Relaxed structures: amorphous Nb95La5 oxide

A learned potential made each cell by melting and quenching, and DFT then relaxed it at 0 K.

A cell of the glass, with its volume free (LaNb27O69), relaxed in r2SCAN+rVV10:
97
Lattice="11.3488 0 0 0 11.3488 0 0 0 11.3488" pbc="T T T"
O 9.076 1.437 0.235
O 0.081 5.309 0.303
Nb 8.311 7.943 0.271
Nb 6.076 2.915 0.712
O 2.401 0.466 0.819
Nb 1.272 4.074 0.809
O 4.256 8.151 0.902
O 6.757 8.363 1.098
O 9.132 9.578 1.165
O 5.44 10.986 1.246
O 4.505 2.346 1.396
Nb 2.916 6.991 1.492
O 6.912 4.474 1.604
O 8.771 6.76 1.738
O 10.947 0.347 1.776
Nb 3.665 0.526 1.986
O 2.438 5.142 1.979
Nb 5.258 9.348 2.036
O 7.207 1.997 2.052
O 0.583 3.275 2.423
O 1.744 8.043 2.387
Nb 9.882 10.417 2.587
Nb 8.182 5.244 2.726
O 3.673 10.074 2.789
O 4.235 6.461 3.034
O 9.529 4.065 3.253
O 10.992 9.254 3.408
O 2.888 1.397 3.524
O 11.226 6.084 3.552
Nb 7.208 1.273 3.729
O 6.238 9.077 3.684
O 8.545 11.206 3.728
O 5.429 0.82 3.931
Nb 0.705 7.601 4.037
Nb 11.338 3.983 4.08
O 7.317 5.608 4.248
Nb 3.455 5.355 4.334
O 4.473 3.584 4.523
O 1.792 4.409 4.524
O 2.261 6.892 4.717
O 7.566 2.588 4.89
Nb 3.902 1.764 5.072
O 8.786 8.47 5.079
O 11.314 2.469 5.233
Nb 6.909 8.761 5.426
O 10.688 5.018 5.83
O 0.127 8.217 5.77
O 3.44 11.187 5.833
O 4.277 5.714 6.012
O 2.514 2.312 6.134
La 6.432 4.296 6.135
O 6.2 7.282 6.128
O 5.905 10.09 6.347
O 5.366 1.624 6.512
O 3.541 8.298 6.681
Nb 9.873 8.528 6.702
Nb 0.762 2.279 7.011
Nb 4.007 10.074 7.133
O 7.985 9.198 7.299
Nb 10.18 5.018 7.563
Nb 4.6 6.925 7.589
O 0.775 0.61 7.655
O 8.343 4.87 7.691
O 9.774 7.051 7.715
O 10.496 9.987 7.717
O 10.577 3.151 7.774
O 4.714 3.598 7.8
O 6.1 5.801 8.222
O 1.791 3.418 8.267
Nb 5.509 1.732 8.39
O 2.575 10.239 8.422
O 7.053 2.9 8.473
O 5.346 8.536 8.48
O 5.072 11.095 8.544
O 7.409 0.454 8.65
Nb 6.821 9.911 8.601
O 3.498 5.886 8.689
Nb 0.746 10.203 8.766
O 0.105 5.535 8.955
O 0.818 8.315 9.023
Nb 3.345 3.887 9.104
O 10.071 1.072 9.421
Nb 7.218 4.944 9.513
O 4.07 2.101 9.581
Nb 8.408 1.853 9.777
O 8.662 3.73 10.134
O 7.663 9.258 10.07
Nb 0.363 6.886 10.218
O 7.774 6.445 10.439
O 0.396 10.724 10.498
O 5.788 4.257 10.566
O 6.621 1.693 10.756
O 2.736 4.092 10.906
O 10.227 7.702 10.888
O 0.521 2.487 11.159
O 2.033 6.959 11.15
Nb 10.894 0.972 11.259

A cell of the glass, with its volume free (LaNb27O69), relaxed in r2SCAN+rVV10:
97
Lattice="11.4072 0 0 0 11.4072 0 0 0 11.4072" pbc="T T T"
Nb 10.753 3.446 0.185
O 9.385 6.644 0.234
O 9.683 1.86 0.276
O 1.768 10.97 0.519
Nb 1.295 9.183 0.644
O 6.393 4.747 0.868
O 11.29 7.756 0.898
O 9.21 4.348 1.001
Nb 3.04 0.864 1.172
Nb 8.256 0.937 1.199
O 2.899 5.887 1.254
O 7.149 2.361 1.398
O 2.54 2.6 1.414
Nb 3.982 7.666 1.369
O 0.558 4.16 1.462
O 4.974 9.371 1.511
O 4.742 0.567 1.837
Nb 9.733 7.188 2.113
Nb 2.384 4.426 2.16
O 9.787 0.283 2.251
O 7.894 6.82 2.262
O 2.487 8.64 2.356
Nb 6.071 3.7 2.515
O 9.421 8.951 2.527
O 0.43 9.827 2.51
O 7.238 0.026 2.817
O 4.21 3.892 2.786
O 4.905 6.925 2.818
O 2.319 0.253 2.914
Nb 5.542 10.432 2.915
O 6.764 4.978 3.534
O 10.892 6.543 3.468
Nb 10.256 10.43 3.519
O 6.522 8.917 3.704
Nb 6.658 7.025 3.763
Nb 2.016 10.047 3.811
O 6.686 2.453 3.891
O 1.816 5.059 3.877
O 3.964 9.887 3.966
O 0.355 10.98 4.649
O 5.421 0.303 4.682
O 9.114 0.33 4.71
Nb 0.907 6.628 4.801
O 1.2 8.44 4.841
Nb 7.297 0.977 4.857
O 8.134 6.783 4.984
O 9.691 9.276 5.142
O 5.674 6.424 5.414
O 1.009 2.144 5.757
O 2.763 6.573 5.837
O 2.525 10.909 5.819
Nb 4.475 10.69 6.106
O 7.192 10.714 6.079
La 2.343 4.052 6.267
O 0.218 5.779 6.251
O 7.692 1.917 6.417
O 4.584 8.834 6.408
Nb 9.024 10.381 6.437
Nb 0.891 0.524 6.482
Nb 7.57 6.007 6.661
Nb 4.365 6.974 6.73
O 10.523 0.058 6.979
O 7.13 4.29 7.164
O 4.292 5.002 7.285
O 9.235 5.982 7.381
O 4.737 0.092 7.593
O 6.491 7.158 7.674
O 3.321 2.667 7.864
O 9.622 3.43 7.952
O 0.969 4.115 8.135
O 8.728 9.503 8.058
O 1.502 0.822 8.231
Nb 7.854 2.605 8.218
Nb 10.741 4.969 8.257
O 4.167 7.326 8.62
O 8.094 0.731 8.783
O 6.013 2.547 8.805
Nb 4.698 3.891 8.82
O 10.902 6.867 9.061
Nb 2.263 2.144 9.491
O 6.295 9.295 9.514
Nb 5.822 7.303 9.616
Nb 7.792 10.347 9.579
O 5.556 5.309 9.655
O 7.976 3.738 9.97
O 3.35 3.699 10.118
O 10.556 4.621 10.145
O 7.607 6.663 10.051
O 0.276 9.242 10.396
O 0.731 2.509 10.531
Nb 10.347 7.917 10.456
O 3.287 1.084 10.604
O 8.991 9.249 10.559
Nb 7.884 5.093 11.196
O 2.704 8.271 11.318
O 7.519 11.273 11.305
O 5.213 7.326 11.393

A cell of the glass, with its volume free (LaNb27O69), relaxed in r2SCAN+rVV10:
97
Lattice="11.1413 0 0 0 11.1413 0 0 0 11.1413" pbc="T T T"
Nb 9.445 5.535 0.089
O 1.918 8.403 0.23
Nb 5.062 1.86 0.261
O 0.359 2.116 0.462
O 11.064 6.09 0.508
O 5.401 6.109 0.574
O 3.136 2.187 0.767
Nb 7.624 10.746 0.807
O 9.014 3.754 1.048
O 8.128 6.524 1.153
O 8.457 1.471 1.333
O 3.257 10.249 1.314
O 6.096 10.681 1.784
O 0.489 10.606 1.888
O 5.782 2.239 1.99
O 5.719 8.228 1.971
Nb 1.654 9.03 1.989
Nb 6.52 6.501 2.171
O 8.811 9.957 2.174
Nb 7.775 2.981 2.509
O 6.922 4.569 2.474
O 0.094 8.275 2.658
Nb 4.694 9.549 2.844
O 4.725 5.836 3.07
O 3.097 8.491 3.115
Nb 10.367 9.997 3.193
O 4.326 0.231 3.596
O 3.598 2.975 3.891
O 9.019 3.303 3.908
O 7.057 7.069 3.933
O 7.151 1.742 3.999
Nb 5.113 1.818 4.066
O 0.517 2.595 4.097
O 1.224 10.281 4.198
O 9.734 0.398 4.351
O 5.469 9.141 4.467
O 2.244 4.99 4.562
Nb 4.125 5.173 4.626
O 10.243 9.031 4.892
Nb 1.887 3.076 5.019
O 5.683 4.006 5.031
Nb 8.987 1.853 5.175
Nb 6.502 7.866 5.573
O 4.556 6.712 5.769
O 2.31 1.234 5.867
O 5.139 1.621 5.878
Nb 1.762 10.619 5.868
O 7.876 9.018 6.042
O 2.969 9.197 6.252
O 3.589 3.855 6.423
O 7.743 1.258 6.544
O 10.133 2.338 6.552
O 7.235 6.412 6.563
Nb 9.715 9.169 6.668
Nb 5.546 3.325 6.911
O 1.204 3.584 6.865
O 0.338 10.367 7.098
O 5.473 8.626 7.219
O 7.185 4.016 7.319
O 10.322 7.677 7.361
Nb 3.726 7.864 7.402
O 9.604 4.761 7.51
O 2.571 6.323 7.572
Nb 10.752 3.435 8.099
Nb 2.689 4.411 8.118
Nb 8.048 5.724 8.134
O 9.167 10.595 8.055
O 5.762 1.95 8.327
O 4.74 4.451 8.31
Nb 7.325 0.985 8.367
O 6.525 10.422 8.497
O 7.729 7.704 8.601
O 0.868 4.728 8.889
O 2.804 8.737 8.874
O 5.014 7.108 9.004
O 0.017 1.756 9.15
O 2.616 2.725 9.137
Nb 6.378 8.716 9.222
O 8.582 2.014 9.298
Nb 10.652 10.785 9.278
La 0.814 7.029 9.52
O 7.041 5.275 9.621
O 9.502 6.332 9.554
O 10.845 9.084 9.707
O 9.967 3.888 10.011
O 3.118 5.359 9.96
O 1.476 11.002 10.048
Nb 4.993 5.441 10.08
O 3.835 0.539 10.263
Nb 1.977 1.687 10.534
O 4.881 9.13 10.524
Nb 3.222 9.838 10.545
O 6.599 0.869 10.69
O 5.28 3.474 10.69
O 9.595 0.161 10.761
O 7.487 9.333 10.757
Nb 9.722 2.227 11.004
